Relaxed point defects in CaTiGeO5 (C2/c)

Each is one defect in a periodic cell, named by the atoms that it adds and removes. Nearby atoms may have rearranged, and its site needn't be the most stable one. Unless it was free, the lattice is the bulk crystal's, which may come from another functional.

Mn in place of one Ca atom (Ca9Ge10MnO50Ti10, atomic moments summing to 4.8 μB), loosely relaxed in HSE06:
80
Lattice="6.2123 4.4406 -6.5213 7.1282 4.4406 6.5455 10.0054 -4.4406 0.0182" pbc="T T T"
O 15.551 0.672 -4.862
Ge 12.238 1.652 -4.895
Ca 8.867 2.882 -4.9
O 4.411 2.593 -3.955
O 11.103 2.591 -3.923
O 12.971 0.459 -3.827
O 9.637 4.909 -3.831
Ti 8.103 -0.014 -3.233
Ti 14.777 -0.042 -3.232
Ti 11.451 4.434 -3.244
O 9.924 -0.471 -2.699
O 6.611 3.962 -2.71
O 8.468 1.847 -2.596
O 15.154 1.873 -2.565
O 13.257 3.986 -2.647
O 11.814 6.3 -2.577
Ge 10.709 -1.618 -1.621
O 7.344 -0.621 -1.648
O 14.072 -0.572 -1.626
Ca 10.669 1.547 -1.576
Ca 3.998 1.559 -1.566
Ge 7.367 2.807 -1.606
Ge 14.053 2.841 -1.582
Ge 20.711 2.815 -1.585
O 10.682 3.851 -1.626
O 17.35 3.867 -1.634
Ca 14.01 6.014 -1.568
Ca 17.359 1.543 -1.55
O 9.568 -2.634 -0.76
O 6.192 1.828 -0.729
O 12.922 1.845 -0.67
O 9.577 6.267 -0.68
O 16.237 6.279 -0.683
O 11.544 -0.53 -0.519
O 4.882 -0.615 -0.428
O 8.158 3.878 -0.448
O 14.852 3.908 -0.432
O 21.494 3.905 -0.44
Ti 10.001 -4.397 0.006
Ti 6.722 0.016 0.027
Ti 13.332 0.016 0.035
Ti 10.011 4.42 0.028
Ti 16.686 4.474 0.05
O 8.475 0.765 0.281
O 1.861 0.546 0.438
O 18.56 5.07 0.45
O 15.197 0.561 0.476
O 11.856 4.991 0.47
O 13.761 -1.824 0.731
O 17.122 2.627 0.735
O 13.765 7.074 0.731
O 7.245 -1.77 0.834
O 10.462 2.608 0.767
Ge 2.622 1.608 1.618
Ge 9.3 1.566 1.605
Ge 15.99 1.617 1.643
Ca 6.005 2.88 1.602
Ca 12.66 2.876 1.635
Ca 19.33 2.881 1.643
Ge 12.646 6.054 1.63
O 6.017 0.59 1.653
O 12.647 0.569 1.655
O 9.325 5.017 1.658
O 16.009 5.023 1.665
Mn 9.307 -1.709 1.925
O 9.997 0.247 2.545
O 11.502 -1.904 2.621
O 8.261 2.544 2.648
O 14.872 2.57 2.614
O 16.768 0.453 2.708
O 13.426 4.907 2.706
Ti 11.882 -0.046 3.283
Ti 8.587 4.428 3.287
O 13.693 -0.503 3.837
O 12.196 1.831 3.895
O 10.408 4.006 3.888
O 18.95 1.861 3.95
Ca 14.479 1.539 4.934
Ge 11.178 2.825 4.939
O 7.817 3.867 4.902

Mn in place of one Ca atom (Ca9Ge10MnO50Ti10, charge -1, atomic moments summing to 3.8 μB), loosely relaxed in HSE06:
80
Lattice="6.2123 4.4406 -6.5213 7.1282 4.4406 6.5455 10.0054 -4.4406 0.0182" pbc="T T T"
O 15.548 0.663 -4.868
Ge 12.245 1.651 -4.893
Ca 8.879 2.878 -4.912
O 4.408 2.586 -3.956
O 11.109 2.586 -3.919
O 12.972 0.46 -3.822
O 9.648 4.899 -3.833
Ti 11.466 4.439 -3.255
Ti 14.776 -0.045 -3.218
O 9.922 -0.47 -2.694
O 6.617 3.958 -2.714
O 13.266 3.975 -2.654
O 8.472 1.857 -2.597
O 15.159 1.865 -2.555
O 11.84 6.277 -2.552
Ge 10.706 -1.618 -1.619
O 7.338 -0.616 -1.641
O 14.075 -0.585 -1.638
Ca 10.662 1.546 -1.562
Ca 17.376 1.536 -1.568
Ca 3.993 1.559 -1.562
Ge 7.369 2.808 -1.604
Ge 14.06 2.843 -1.578
Ge 20.727 2.827 -1.595
O 10.691 3.844 -1.62
O 17.329 3.824 -1.577
Ca 14.034 6.008 -1.579
O 9.568 -2.639 -0.76
O 6.183 1.843 -0.727
O 12.917 1.846 -0.689
O 9.591 6.268 -0.687
O 16.258 6.283 -0.681
O 11.536 -0.529 -0.519
O 8.163 3.889 -0.458
O 4.857 -0.57 -0.412
O 14.837 3.917 -0.418
O 21.51 3.873 -0.401
Ti 9.996 -4.404 0.015
Ti 6.723 0.014 -0.002
Ti 10.018 4.423 0.019
Ti 16.703 4.454 0.001
Ti 13.323 0.025 0.06
O 8.461 0.795 0.248
O 1.869 0.517 0.432
O 15.205 0.548 0.47
O 11.858 4.978 0.483
O 18.561 5.062 0.466
O 13.743 -1.832 0.729
O 13.778 7.056 0.73
O 7.241 -1.768 0.827
O 10.453 2.606 0.771
O 17.124 2.62 0.756
O 12.657 0.604 1.611
Ge 2.609 1.588 1.619
Ge 9.27 1.571 1.596
Ge 15.981 1.612 1.643
Ca 5.966 2.886 1.637
Ca 19.341 2.886 1.625
Ge 12.649 6.053 1.631
O 6.024 0.597 1.661
Ca 12.646 2.883 1.666
O 9.321 5.022 1.655
O 15.992 5.027 1.678
Mn 9.331 -1.714 1.931
O 9.91 0.239 2.536
O 11.458 -1.96 2.596
O 8.232 2.566 2.627
O 14.869 2.578 2.608
O 16.762 0.463 2.719
O 13.413 4.914 2.727
Ti 11.858 -0.042 3.263
Ti 8.581 4.432 3.284
Ti 15.244 4.441 3.276
O 13.79 -0.473 3.829
O 12.264 1.895 3.937
O 18.946 1.868 3.945
O 10.395 4.012 3.891
Ca 14.461 1.528 4.917
Ge 11.198 2.844 4.94
O 7.811 3.859 4.898
